Relaxed structures from a DFT study of the intrinsic stacking fault on (111) in a random zinc-blende Cd0.75Mg0.25Te alloy

They can include metastable forms and reference structures, such as a clean host or a free molecule. Learned potentials proposed many of the starting structures, and made any amorphous part.

The alloy (54 Cd, 18 Mg and 72 Te atoms), relaxed in r2SCAN:
144
Lattice="13.8612 -8.0028 0 0 16.0056 0 0 -2.6676 22.65" pbc="T T T"
Cd 11.539 -6.671 0.473
Cd 4.628 -2.688 0.473
Cd 9.233 -2.686 0.464
Cd 2.304 1.341 0.481
Cd 6.926 1.345 0.463
Cd 11.566 1.325 0.479
Mg -0.001 5.34 0.482
Cd 4.621 5.353 0.459
Cd 9.232 5.353 0.458
Mg 2.315 9.33 0.483
Mg 6.939 9.34 0.473
Cd 0.008 13.326 0.479
Te 11.579 -6.651 3.314
Te 4.614 -2.703 3.314
Te 9.242 -2.673 3.303
Te 2.277 1.347 3.321
Te 6.928 1.336 3.299
Te 11.584 1.345 3.32
Te 0.005 5.3 3.282
Te 4.622 5.346 3.298
Te 9.243 5.348 3.296
Te 13.857 5.301 3.319
Te 2.311 9.373 3.287
Te 6.907 9.365 3.273
Cd 2.308 -1.337 4.245
Cd 6.923 -1.339 4.242
Cd 11.564 -1.339 4.243
Cd 4.612 2.671 4.245
Cd 9.247 2.671 4.241
Cd 2.3 6.687 4.228
Cd 6.932 6.693 4.243
Mg 0.014 10.662 4.24
Mg 4.615 10.656 4.235
Cd 9.238 -5.347 4.258
Mg 0 2.676 4.262
Cd 11.558 6.678 4.258
Te 13.854 2.668 7.038
Te 4.62 10.666 7.034
Te 9.27 -5.361 7.101
Te 13.832 -5.353 7.064
Te 11.555 -1.377 7.084
Te 2.275 -1.316 7.087
Te 6.929 -1.345 7.079
Te 4.622 2.673 7.082
Te 9.241 2.67 7.079
Te 2.311 6.671 7.068
Te 6.965 6.694 7.082
Te 11.55 6.71 7.102
Mg 13.854 -7.992 8.012
Cd 6.936 -4.022 8.018
Mg 11.556 -4.018 8.006
Cd 4.613 -0.007 8.017
Cd 9.25 -0.007 8.014
Cd 13.855 0.005 8.016
Cd 2.291 3.994 8.015
Cd 6.932 4.018 8.032
Cd 11.557 4.019 8.015
Cd 4.627 8.004 8.024
Mg 9.247 8.004 8.032
Cd 2.309 12.002 8.005
Te 13.857 -8.002 10.814
Te 11.551 -4.009 10.806
Te 9.205 7.982 10.835
Te 2.306 11.998 10.841
Te 6.926 -4.049 10.859
Te 4.623 -0.004 10.853
Te 9.24 -0.001 10.852
Te 2.342 4.022 10.855
Te 6.931 4.045 10.875
Te 11.516 4.026 10.854
Te 0.002 8.014 10.854
Te 4.651 7.984 10.865
Cd 11.532 -6.681 11.778
Cd 4.625 -2.677 11.803
Cd 9.237 -2.681 11.786
Cd 13.858 -2.673 11.782
Cd 2.303 1.339 11.788
Cd 11.549 1.349 11.805
Cd 6.931 1.355 11.788
Mg 4.626 5.341 11.799
Mg 9.233 5.349 11.796
Cd 13.853 5.337 11.799
Cd 2.33 9.328 11.808
Mg 6.936 9.318 11.795
Te 11.542 -6.676 14.62
Te 4.593 -2.686 14.646
Te 9.232 -2.67 14.628
Te 2.305 1.336 14.629
Te 6.925 1.342 14.63
Te 11.554 1.37 14.648
Te 0.001 5.341 14.623
Te 9.269 5.32 14.6
Te 4.629 5.37 14.607
Te 6.906 9.311 14.598
Te -0.001 13.3 14.645
Te 2.346 9.35 14.654
Cd 13.856 -8.02 15.566
Cd 6.922 -4.023 15.577
Cd 11.551 -4.002 15.576
Cd 4.616 -0.006 15.583
Cd 9.244 0.005 15.579
Cd 2.325 4.014 15.574
Cd 6.934 4.019 15.584
Mg 11.548 4.014 15.572
Cd 0.009 8.015 15.572
Mg 4.625 8.001 15.569
Cd 9.228 7.991 15.58
Mg 2.303 11.998 15.563
Te 6.931 -4.04 18.421
Te 11.556 -4.002 18.416
Te 0 -0.001 18.407
Te 4.647 0.01 18.425
Te 9.21 0.013 18.42
Te 2.33 4.01 18.414
Te 6.962 3.996 18.43
Te 11.515 4.023 18.378
Te -0.001 8.003 18.415
Te 4.654 8.018 18.373
Te 9.211 7.985 18.426
Te 2.306 12.001 18.369
Cd 4.616 -2.676 19.346
Mg 6.928 1.348 19.335
Cd 11.542 1.348 19.34
Mg 9.244 5.341 19.344
Cd 13.852 5.322 19.342
Cd 2.327 9.334 19.346
Mg 6.931 9.327 19.345
Cd 11.537 -6.68 19.355
Cd 9.236 -2.667 19.35
Cd 2.317 1.332 19.358
Cd 0.009 5.333 19.376
Cd 4.643 5.354 19.364
Te 6.924 1.343 22.136
Te 9.213 5.361 22.149
Te 6.932 9.298 22.147
Te 11.582 -6.655 22.193
Te 4.612 -2.678 22.185
Te 9.244 -2.671 22.187
Te 11.547 1.332 22.177
Te 2.284 1.354 22.196
Te 0.038 5.316 22.217
Te 13.856 5.325 22.178
Te 4.627 5.382 22.207
Te 2.313 9.296 22.184

The alloy (54 Cd, 18 Mg and 72 Te atoms), relaxed in r2SCAN:
144
Lattice="13.8612 -8.0028 0 0 16.0056 0 2.3102 1.3338 22.6496" pbc="T T T"
Cd 9.234 -2.684 0.462
Mg 13.863 -2.661 0.482
Cd 2.304 1.342 0.48
Cd 6.927 1.346 0.464
Cd 11.568 1.326 0.48
Cd 13.869 5.325 0.479
Cd 4.622 5.354 0.46
Cd 9.232 5.352 0.46
Mg 2.315 9.331 0.484
Mg 6.939 9.34 0.473
Cd 11.539 9.334 0.472
Cd 4.628 13.319 0.472
Te 9.24 -2.674 3.301
Te 13.867 -2.702 3.282
Te 2.276 1.345 3.32
Te 6.927 1.335 3.3
Te 11.584 1.343 3.321
Te 4.622 5.344 3.3
Te 9.242 5.345 3.297
Te 13.856 5.299 3.319
Te 2.309 9.37 3.288
Te 6.905 9.362 3.274
Te 11.578 9.352 3.313
Te 4.613 13.3 3.313
Cd 6.921 -1.341 4.24
Cd 11.562 -1.341 4.242
Cd 4.61 2.669 4.245
Cd 9.247 2.669 4.243
Mg 13.875 2.658 4.243
Cd 2.3 6.685 4.231
Cd 6.932 6.691 4.246
Mg 4.614 10.655 4.235
Cd 2.307 14.667 4.243
Mg 13.859 -5.327 4.258
Cd 11.557 6.675 4.259
Cd 9.237 10.656 4.255
Te 13.858 2.671 7.042
Te 4.619 10.667 7.034
Te 13.831 -5.348 7.06
Te 11.553 -1.376 7.082
Te 6.928 -1.343 7.078
Te 4.622 2.675 7.082
Te 9.245 2.67 7.08
Te 2.315 6.67 7.072
Te 6.969 6.694 7.085
Te 11.551 6.71 7.103
Te 9.271 10.647 7.098
Te 2.277 14.692 7.085
Mg 11.555 -4.016 8.006
Cd 4.613 -0.004 8.019
Cd 9.248 -0.007 8.016
Cd 13.854 0.003 8.01
Cd 2.289 3.993 8.019
Cd 6.934 4.015 8.033
Cd 11.56 4.019 8.019
Cd 4.631 8.005 8.027
Mg 9.25 8.008 8.033
Mg 13.856 8.019 8.004
Cd 2.312 12.007 8.009
Cd 6.936 11.985 8.013
Te 11.549 -4.011 10.806
Te 13.86 0.003 10.846
Te 9.207 7.985 10.836
Te 13.858 8.01 10.803
Te 2.309 12.004 10.847
Te 4.621 -0.003 10.855
Te 9.234 -0.005 10.854
Te 2.337 4.015 10.86
Te 6.931 4.038 10.875
Te 11.519 4.024 10.86
Te 4.656 7.984 10.869
Te 6.926 11.955 10.853
Cd 9.236 -2.685 11.789
Cd 13.854 -2.677 11.788
Cd 2.3 1.334 11.804
Cd 11.548 1.343 11.796
Cd 6.929 1.351 11.803
Mg 4.624 5.337 11.788
Mg 9.233 5.349 11.787
Cd 13.854 5.345 11.794
Cd 2.326 9.327 11.787
Mg 6.939 9.32 11.801
Cd 11.535 9.326 11.782
Cd 4.63 13.329 11.808
Te 9.215 -2.692 14.632
Te 13.852 -2.676 14.63
Te 2.307 1.296 14.649
Te 6.902 1.32 14.647
Te 11.543 1.336 14.638
Te 4.617 5.337 14.593
Te 9.234 5.343 14.59
Te 13.864 5.37 14.637
Te 2.315 9.342 14.628
Te 11.576 9.319 14.625
Te 6.942 9.367 14.606
Te 4.655 13.351 14.654
Cd 11.539 -4.012 15.589
Mg 4.613 -0.005 15.562
Cd 9.231 -0.012 15.583
Cd 13.863 0 15.579
Cd 2.313 3.989 15.565
Cd 6.927 4.005 15.575
Cd 11.548 4.015 15.573
Cd 4.638 8.006 15.568
Cd 9.241 8.007 15.582
Mg 13.862 8.009 15.573
Cd 2.319 12.017 15.57
Mg 6.928 11.995 15.572
Te 11.523 -4.019 18.435
Te 4.617 -0.003 18.369
Te 9.241 -0.036 18.426
Te 13.866 0.001 18.418
Te 2.314 4.002 18.406
Te 6.958 4.015 18.417
Te 11.519 4.019 18.415
Te 4.64 8.01 18.409
Te 9.27 7.995 18.428
Te 13.826 8.025 18.378
Te 2.307 12.006 18.413
Te 6.963 12.019 18.376
Mg 9.24 -2.677 19.346
Cd 2.302 1.32 19.34
Cd 6.926 1.331 19.345
Cd 11.546 1.34 19.349
Mg 9.237 5.349 19.336
Cd 13.851 5.35 19.34
Mg 11.552 9.339 19.345
Cd 4.636 13.336 19.346
Cd 13.852 -2.677 19.356
Cd 4.629 5.335 19.358
Cd 2.322 9.336 19.373
Cd 6.951 9.353 19.363
Te 9.243 -2.705 22.148
Te 9.234 5.345 22.137
Te 11.522 9.362 22.15
Te 13.895 -2.652 22.194
Te 2.306 1.325 22.177
Te 6.922 1.326 22.184
Te 11.556 1.333 22.187
Te 13.857 5.334 22.177
Te 4.596 5.357 22.196
Te 2.351 9.319 22.215
Te 6.937 9.384 22.206
Te 4.623 13.299 22.184

The alloy (54 Cd, 18 Mg and 72 Te atoms), relaxed in r2SCAN:
144
Lattice="13.8612 -8.0028 0 0 16.0056 0 -2.3102 1.3338 22.6498" pbc="T T T"
Cd 9.233 -2.683 0.463
Cd 2.303 1.341 0.481
Cd 6.926 1.345 0.464
Cd 11.566 1.326 0.48
Mg 0 5.343 0.482
Cd 4.621 5.354 0.459
Cd 9.232 5.353 0.46
Mg 2.315 9.331 0.482
Mg 6.939 9.341 0.472
Cd 11.539 9.335 0.473
Cd 0.006 13.327 0.48
Cd 4.627 13.318 0.472
Te 11.58 -6.654 3.313
Te 9.242 -2.674 3.301
Te 2.278 1.345 3.321
Te 6.93 1.335 3.3
Te 11.585 1.342 3.321
Te 0.007 5.3 3.282
Te 4.624 5.344 3.298
Te 9.244 5.346 3.297
Te 2.311 9.371 3.287
Te 6.908 9.362 3.273
Te -0.003 13.302 3.319
Te 4.615 13.301 3.313
Cd 6.922 -1.341 4.241
Cd 11.565 -1.342 4.244
Cd 4.613 2.669 4.245
Cd 9.249 2.669 4.243
Cd 2.302 6.686 4.228
Cd 6.933 6.691 4.245
Mg 0.014 10.66 4.241
Mg 4.616 10.654 4.233
Cd 2.309 14.668 4.244
Mg 0 2.676 4.26
Cd 11.559 6.675 4.258
Cd 9.239 10.657 4.256
Te -0.01 10.672 7.039
Te 4.618 10.668 7.032
Te 11.553 -1.378 7.085
Te 2.274 -1.313 7.086
Te 6.925 -1.343 7.079
Te -0.033 2.653 7.061
Te 4.622 2.675 7.083
Te 9.243 2.672 7.081
Te 2.313 6.671 7.068
Te 6.965 6.695 7.084
Te 11.549 6.711 7.103
Te 9.27 10.647 7.099
Mg 11.554 -4.019 8.012
Mg -0.009 0.015 8.008
Cd 4.61 -0.003 8.021
Cd 9.247 -0.007 8.012
Cd 2.288 3.994 8.014
Cd 6.933 4.018 8.034
Cd 11.557 4.022 8.023
Cd -0.007 8.007 8.011
Cd 4.627 8.007 8.026
Mg 9.247 8.007 8.031
Cd 2.307 12.004 8
Cd 6.934 11.985 8.015
Te 11.551 -4.015 10.813
Te -0.005 0.005 10.809
Te 9.238 -0.004 10.849
Te 0.005 8.007 10.847
Te 9.206 7.982 10.833
Te 2.306 11.998 10.836
Te 4.62 -0.003 10.858
Te 2.339 4.016 10.853
Te 6.933 4.042 10.877
Te 11.519 4.028 10.864
Te 4.653 7.986 10.869
Te 6.927 11.955 10.856
Cd 9.236 -2.684 11.786
Cd 2.301 1.337 11.8
Cd 11.551 1.344 11.79
Cd 6.93 1.351 11.794
Cd -0.002 5.326 11.785
Mg 4.623 5.34 11.785
Mg 9.234 5.35 11.8
Cd 2.329 9.328 11.801
Mg 6.937 9.319 11.797
Cd 11.532 9.321 11.792
Cd -0.003 13.345 11.799
Cd 4.626 13.326 11.796
Te 9.234 -2.675 14.629
Te 2.279 1.318 14.643
Te 6.923 1.336 14.637
Te 11.555 1.344 14.63
Te -0.004 5.334 14.627
Te 4.614 5.342 14.59
Te 9.243 5.372 14.605
Te 6.961 9.317 14.602
Te 11.546 9.295 14.638
Te 2.323 9.368 14.646
Te 4.598 13.314 14.638
Te 0.033 13.356 14.645
Cd 11.548 -4.023 15.568
Cd 4.61 -0.009 15.581
Cd 9.243 0.001 15.579
Cd 2.313 4 15.58
Cd 6.932 4.018 15.569
Cd 11.554 4.022 15.566
Cd 0.011 8.008 15.578
Cd 4.633 8.006 15.584
Mg 9.239 8.003 15.567
Mg 2.305 12.008 15.575
Cd 6.924 11.986 15.587
Mg -0.01 16.001 15.559
Te 11.553 -4.004 18.409
Te 4.62 -0.035 18.425
Te 9.245 0 18.418
Te 2.339 4.014 18.422
Te 6.901 4.019 18.41
Te 11.548 4.005 18.409
Te 0.018 8.011 18.419
Te 4.654 7.994 18.431
Te 9.206 8.023 18.373
Te 2.341 12.021 18.38
Te 6.903 11.984 18.433
Te -0.004 16.004 18.367
Cd 2.305 1.329 19.347
Cd 6.926 1.341 19.347
Mg 4.62 5.347 19.337
Cd 9.231 5.351 19.34
Mg 6.936 9.338 19.345
Cd 11.542 9.32 19.342
Cd 0.013 13.338 19.346
Mg 4.621 13.33 19.345
Cd 9.23 -2.678 19.356
Cd 11.559 1.335 19.375
Cd 0.008 5.332 19.359
Cd 2.334 9.353 19.362
Te 4.614 5.344 22.137
Te 6.902 9.362 22.15
Te 4.622 13.301 22.147
Te 9.273 -2.652 22.194
Te 2.3 1.325 22.185
Te 6.934 1.333 22.185
Te 11.589 1.317 22.216
Te 9.236 5.334 22.177
Te -0.026 5.356 22.197
Te 11.545 9.327 22.178
Te 2.317 9.384 22.206
Te 0.001 13.299 22.184

The alloy (54 Cd, 18 Mg and 72 Te atoms), relaxed in r2SCAN:
144
Lattice="13.8612 -8.0028 0 0 16.0056 0 2.3102 1.3338 22.6498" pbc="T T T"
Cd 9.234 -2.684 0.466
Mg 13.864 -2.66 0.472
Cd 2.308 1.343 0.482
Cd 6.93 1.346 0.467
Cd 11.567 1.327 0.477
Cd 13.864 5.328 0.484
Cd 4.625 5.35 0.461
Cd 9.233 5.352 0.464
Mg 2.313 9.329 0.477
Mg 6.935 9.338 0.464
Cd 11.538 9.335 0.473
Cd 4.623 13.319 0.474
Te 9.242 -2.673 3.303
Te 13.868 -2.702 3.274
Te 2.279 1.347 3.322
Te 6.931 1.336 3.303
Te 11.586 1.344 3.317
Te 4.624 5.343 3.3
Te 9.244 5.347 3.299
Te 13.857 5.301 3.322
Te 2.31 9.371 3.283
Te 6.905 9.363 3.268
Te 11.577 9.354 3.313
Te 4.613 13.301 3.314
Cd 6.921 -1.341 4.241
Cd 11.566 -1.341 4.239
Cd 4.614 2.669 4.248
Cd 9.251 2.67 4.243
Mg 13.877 2.658 4.241
Cd 2.3 6.686 4.226
Cd 6.932 6.693 4.244
Mg 4.614 10.654 4.233
Cd 2.308 14.669 4.246
Mg 13.86 -5.324 4.256
Cd 11.558 6.678 4.261
Cd 9.234 10.656 4.256
Te 13.854 2.668 7.04
Te 4.616 10.667 7.033
Te 13.83 -5.35 7.057
Te 11.554 -1.378 7.08
Te 6.926 -1.345 7.079
Te 4.622 2.673 7.085
Te 9.244 2.671 7.08
Te 2.312 6.669 7.066
Te 6.965 6.693 7.082
Te 11.548 6.71 7.105
Te 9.267 10.646 7.099
Te 2.275 14.692 7.087
Mg 11.554 -4.019 8.003
Cd 4.613 -0.006 8.023
Cd 9.249 -0.008 8.01
Cd 13.854 0.002 8.011
Cd 2.288 3.993 8.015
Cd 6.934 4.017 8.033
Cd 11.559 4.019 8.021
Cd 4.627 8.005 8.024
Mg 9.245 8.006 8.031
Mg 13.853 8.018 8.005
Cd 2.307 12.005 8.008
Cd 6.932 11.984 8.017
Te 11.552 -4.013 10.803
Te 9.242 -0.002 10.847
Te 13.866 0.003 10.848
Te 9.205 7.983 10.834
Te 13.858 8.01 10.805
Te 2.304 12.005 10.845
Te 4.624 -0.004 10.86
Te 2.34 4.018 10.856
Te 6.935 4.04 10.876
Te 11.521 4.026 10.862
Te 4.655 7.986 10.866
Te 6.924 11.958 10.857
Cd 9.238 -2.683 11.774
Cd 13.856 -2.678 11.782
Cd 2.301 1.338 11.793
Cd 11.553 1.345 11.792
Cd 6.935 1.35 11.79
Mg 4.626 5.34 11.779
Mg 9.235 5.35 11.79
Cd 13.853 5.347 11.799
Cd 2.328 9.33 11.789
Mg 6.938 9.32 11.792
Cd 11.533 9.324 11.776
Cd 4.626 13.328 11.806
Te 9.238 -2.676 14.611
Te 13.859 -2.677 14.62
Te 2.305 1.297 14.631
Te 6.936 1.331 14.629
Te 11.559 1.34 14.629
Te 4.628 5.336 14.58
Te 9.272 5.363 14.591
Te 13.858 5.379 14.643
Te 11.541 9.298 14.615
Te 2.343 9.358 14.628
Te 6.903 9.352 14.594
Te 4.589 13.317 14.649
Cd 13.851 -5.351 15.568
Cd 6.92 -1.347 15.571
Cd 11.548 -1.336 15.576
Cd 4.612 2.671 15.558
Cd 9.243 2.69 15.568
Cd 13.876 2.686 15.56
Cd 2.318 6.673 15.552
Cd 6.938 6.675 15.561
Mg 11.548 6.665 15.576
Mg 4.633 10.67 15.565
Cd 9.234 10.656 15.567
Mg 2.311 14.663 15.562
Te 13.826 -5.355 18.413
Te 6.959 -1.351 18.417
Te 11.52 -1.348 18.417
Te 4.616 2.669 18.399
Te 9.24 2.707 18.411
Te 13.868 2.669 18.405
Te 2.307 6.666 18.393
Te 6.96 6.664 18.405
Te 11.522 6.692 18.382
Te 4.631 10.663 18.366
Te 9.27 10.684 18.414
Te 2.314 14.666 18.365
Mg 9.239 -2.68 19.348
Cd 2.3 1.327 19.343
Cd 6.934 1.334 19.344
Cd 11.547 1.334 19.344
Mg 9.253 5.349 19.331
Cd 13.85 5.351 19.334
Mg 11.541 9.326 19.341
Cd 4.623 13.332 19.347
Cd 13.853 -2.673 19.351
Cd 4.628 5.342 19.35
Cd 2.323 9.336 19.363
Cd 6.944 9.344 19.355
Te 9.238 5.344 22.136
Te 11.522 9.359 22.15
Te 9.241 -2.703 22.153
Te 13.893 -2.652 22.193
Te 2.307 1.328 22.183
Te 6.926 1.326 22.188
Te 11.556 1.33 22.186
Te 13.856 5.336 22.175
Te 4.599 5.357 22.192
Te 2.348 9.32 22.207
Te 6.933 9.378 22.203
Te 4.615 13.3 22.188

The alloy (54 Cd, 18 Mg and 72 Te atoms), relaxed in r2SCAN:
144
Lattice="13.8612 -8.0028 0 0 16.0056 0 -2.3102 1.3338 22.6499" pbc="T T T"
Cd 9.234 -2.686 0.463
Cd 2.308 1.341 0.482
Cd 6.932 1.343 0.466
Cd 11.565 1.326 0.48
Mg 0.002 5.341 0.474
Cd 4.627 5.351 0.461
Cd 9.236 5.351 0.463
Mg 2.316 9.331 0.473
Mg 6.938 9.34 0.466
Cd 11.537 9.335 0.474
Cd 0.004 13.333 0.486
Cd 4.626 13.319 0.476
Te 11.577 -6.652 3.313
Te 9.241 -2.674 3.301
Te 2.278 1.346 3.321
Te 6.93 1.335 3.302
Te 11.585 1.343 3.32
Te 0.006 5.3 3.275
Te 4.624 5.344 3.299
Te 9.243 5.347 3.299
Te 2.31 9.371 3.28
Te 6.905 9.363 3.269
Te -0.005 13.303 3.324
Te 4.613 13.301 3.315
Cd 6.922 -1.341 4.241
Cd 11.565 -1.342 4.24
Cd 4.613 2.669 4.247
Cd 9.25 2.67 4.243
Cd 2.299 6.687 4.223
Cd 6.932 6.694 4.244
Mg 0.015 10.66 4.24
Mg 4.614 10.654 4.233
Cd 2.308 14.669 4.247
Mg -0.001 2.678 4.256
Cd 11.557 6.678 4.261
Cd 9.235 10.657 4.257
Te -0.006 10.672 7.039
Te 4.618 10.667 7.032
Te 11.556 -1.378 7.081
Te 2.277 -1.315 7.088
Te 6.928 -1.344 7.078
Te -0.03 2.653 7.058
Te 4.624 2.672 7.084
Te 9.246 2.671 7.081
Te 2.314 6.668 7.064
Te 6.967 6.694 7.082
Te 11.55 6.711 7.105
Te 9.269 10.646 7.1
Mg 11.555 -4.018 8.006
Mg -0.006 0.016 8.007
Cd 4.615 -0.006 8.022
Cd 9.25 -0.008 8.011
Cd 2.29 3.992 8.013
Cd 6.935 4.017 8.034
Cd 11.56 4.021 8.021
Cd -0.004 8.005 8.01
Cd 4.628 8.004 8.022
Mg 9.247 8.006 8.033
Cd 2.309 12.003 8.006
Cd 6.934 11.984 8.016
Te 11.55 -4.01 10.807
Te -0.006 0.009 10.807
Te 9.238 -0.002 10.848
Te 0.005 8.008 10.846
Te 9.202 7.984 10.836
Te 2.302 12.001 10.843
Te 4.622 -0.006 10.858
Te 2.338 4.015 10.854
Te 6.932 4.04 10.877
Te 11.517 4.031 10.862
Te 4.65 7.984 10.863
Te 6.922 11.958 10.857
Cd 9.234 -2.682 11.78
Cd 2.301 1.335 11.795
Cd 11.551 1.347 11.783
Cd 6.93 1.35 11.791
Cd -0.003 5.327 11.78
Mg 4.622 5.339 11.778
Mg 9.23 5.351 11.795
Cd 2.328 9.329 11.797
Mg 6.933 9.32 11.788
Cd 11.53 9.326 11.778
Cd 4.622 13.326 11.804
Cd -0.007 13.35 11.796
Te 9.235 -2.675 14.618
Te 2.309 1.294 14.634
Te 6.933 1.332 14.629
Te 11.561 1.344 14.618
Te 0.005 5.33 14.618
Te 4.623 5.335 14.578
Te 9.264 5.362 14.597
Te 11.54 9.301 14.618
Te 2.346 9.357 14.637
Te 6.893 9.352 14.587
Te 4.585 13.315 14.646
Te 0.002 13.381 14.639
Cd 6.914 -1.347 15.572
Cd 11.551 -1.332 15.561
Cd -0.007 2.654 15.558
Cd 4.612 2.672 15.565
Cd 9.245 2.687 15.563
Cd 2.319 6.674 15.571
Cd 6.931 6.677 15.562
Mg 11.55 6.662 15.559
Cd 0.014 10.689 15.556
Mg 4.632 10.673 15.58
Cd 9.228 10.654 15.562
Mg 2.311 14.662 15.574
Te 2.343 -1.352 18.38
Te 6.899 -1.35 18.417
Te 11.547 -1.336 18.4
Te -0.003 2.665 18.401
Te 4.618 2.703 18.408
Te 9.246 2.67 18.404
Te 2.34 6.663 18.415
Te 6.904 6.693 18.408
Te 11.555 6.663 18.361
Te 9.208 10.649 18.407
Te 0.012 10.667 18.4
Te 4.656 10.688 18.384
Cd 9.231 -2.675 19.349
Cd 2.314 1.322 19.343
Cd 6.925 1.335 19.341
Mg 4.63 5.342 19.333
Cd 9.233 5.35 19.336
Mg 6.919 9.337 19.34
Cd 11.542 9.327 19.341
Cd 0.01 13.346 19.347
Mg 4.614 13.324 19.342
Cd 11.56 1.333 19.369
Cd 0.007 5.34 19.355
Cd 2.337 9.345 19.356
Te 4.619 5.342 22.138
Te 6.902 9.36 22.149
Te 4.62 13.302 22.148
Te 9.272 -2.654 22.191
Te 2.306 1.324 22.186
Te 6.937 1.329 22.183
Te 11.588 1.317 22.213
Te 9.239 5.334 22.177
Te -0.021 5.355 22.196
Te 11.547 9.331 22.182
Te 2.318 9.379 22.203
Te -0.002 13.305 22.187

The alloy (54 Cd, 18 Mg and 72 Te atoms), relaxed in r2SCAN:
144
Lattice="13.8612 -8.0028 0 0 16.0056 0 0 -2.6676 22.6499" pbc="T T T"
Cd 11.538 -6.669 0.476
Cd 4.626 -2.686 0.477
Cd 9.234 -2.688 0.463
Cd 2.307 1.341 0.482
Cd 6.929 1.341 0.465
Cd 11.566 1.323 0.482
Mg 0.001 5.338 0.471
Cd 4.624 5.348 0.46
Cd 9.233 5.352 0.462
Mg 2.315 9.33 0.477
Mg 6.937 9.34 0.466
Cd 0.005 13.334 0.481
Te 11.577 -6.652 3.315
Te 4.614 -2.705 3.316
Te 9.242 -2.676 3.301
Te 2.279 1.345 3.321
Te 6.93 1.334 3.3
Te 11.585 1.341 3.322
Te 0.006 5.298 3.273
Te 4.623 5.342 3.299
Te 9.243 5.346 3.299
Te 13.857 5.301 3.32
Te 2.31 9.37 3.283
Te 6.905 9.363 3.269
Cd 2.308 -1.338 4.247
Cd 6.923 -1.342 4.242
Cd 11.566 -1.344 4.24
Cd 4.614 2.668 4.247
Cd 9.249 2.669 4.242
Cd 2.298 6.685 4.224
Cd 6.931 6.693 4.243
Mg 0.015 10.661 4.24
Mg 4.614 10.653 4.234
Cd 9.234 -5.35 4.258
Mg 0 2.677 4.257
Cd 11.558 6.677 4.26
Te 13.855 2.672 7.039
Te 4.617 10.669 7.034
Te 9.268 -5.358 7.101
Te 13.831 -5.348 7.058
Te 11.555 -1.377 7.081
Te 2.276 -1.312 7.088
Te 6.928 -1.343 7.079
Te 4.623 2.673 7.084
Te 9.245 2.672 7.08
Te 2.311 6.671 7.065
Te 6.965 6.696 7.081
Te 11.55 6.712 7.105
Mg 13.854 -7.985 8.007
Cd 6.933 -4.019 8.018
Mg 11.554 -4.018 8.005
Cd 4.614 -0.005 8.022
Cd 9.251 -0.006 8.011
Cd 13.855 0.006 8.011
Cd 2.29 3.994 8.013
Cd 6.934 4.019 8.031
Cd 11.559 4.021 8.02
Cd 4.626 8.006 8.023
Mg 9.246 8.007 8.031
Cd 2.308 12.006 8.008
Te 13.858 -7.995 10.807
Te 11.549 -4.014 10.806
Te 9.24 -0.004 10.848
Te 0.002 8.009 10.848
Te 9.204 7.981 10.834
Te 2.304 12.002 10.845
Te 6.923 -4.049 10.859
Te 4.624 -0.007 10.859
Te 2.34 4.016 10.854
Te 6.934 4.04 10.873
Te 11.52 4.026 10.86
Te 4.651 7.982 10.864
Cd 11.532 -6.683 11.78
Cd 4.624 -2.68 11.809
Cd 9.236 -2.684 11.781
Cd 13.857 -2.677 11.774
Cd 2.304 1.337 11.793
Cd 11.549 1.346 11.793
Cd 6.933 1.351 11.786
Mg 4.625 5.337 11.781
Mg 9.233 5.348 11.79
Cd 13.854 5.347 11.796
Cd 2.328 9.328 11.794
Mg 6.934 9.317 11.787
Te 11.54 -6.706 14.62
Te 9.238 -2.674 14.619
Te 2.312 1.299 14.631
Te 6.935 1.337 14.624
Te 11.554 1.345 14.63
Te 0.002 5.331 14.611
Te 4.629 5.334 14.584
Te 9.27 5.362 14.591
Te 2.343 9.358 14.633
Te 6.895 9.351 14.586
Te -0.001 13.384 14.639
Te 4.589 -2.689 14.653
Cd 9.229 -5.352 15.563
Cd 13.855 -5.347 15.553
Mg 2.311 -1.34 15.564
Cd 6.918 -1.341 15.569
Cd 11.553 -1.334 15.568
Cd 4.613 2.674 15.572
Cd 9.24 2.694 15.577
Cd 2.319 6.671 15.555
Cd 6.938 6.676 15.561
Mg 11.549 6.663 15.57
Cd 0.013 10.692 15.556
Mg 4.631 10.671 15.575
Te 9.208 -5.354 18.407
Te 13.855 -5.34 18.395
Te 2.311 -1.335 18.368
Te 6.929 -1.301 18.413
Te 11.554 -1.336 18.409
Te 4.646 2.664 18.416
Te 9.212 2.697 18.423
Te 11.519 6.649 18.373
Te 2.32 6.661 18.397
Te 6.963 6.686 18.407
Te 0.005 10.669 18.4
Te 4.654 10.653 18.379
Cd 11.54 -6.683 19.342
Cd 4.619 -2.676 19.34
Cd 9.234 -2.674 19.343
Cd 2.315 1.332 19.349
Mg 6.937 1.342 19.334
Cd 11.538 1.344 19.342
Mg 9.241 5.343 19.342
Cd 13.855 5.344 19.339
Cd 2.326 9.338 19.348
Mg 6.924 9.329 19.342
Cd 0.007 5.33 19.37
Cd 4.642 5.343 19.359
Te 6.927 1.34 22.139
Te 6.93 9.302 22.148
Te 11.581 -6.656 22.185
Te 4.613 -2.678 22.183
Te 9.246 -2.674 22.185
Te 11.547 1.331 22.183
Te 2.288 1.352 22.19
Te 0.037 5.316 22.214
Te 13.856 5.334 22.18
Te 4.626 5.376 22.207
Te 9.213 5.361 22.151
Te 2.31 9.3 22.189
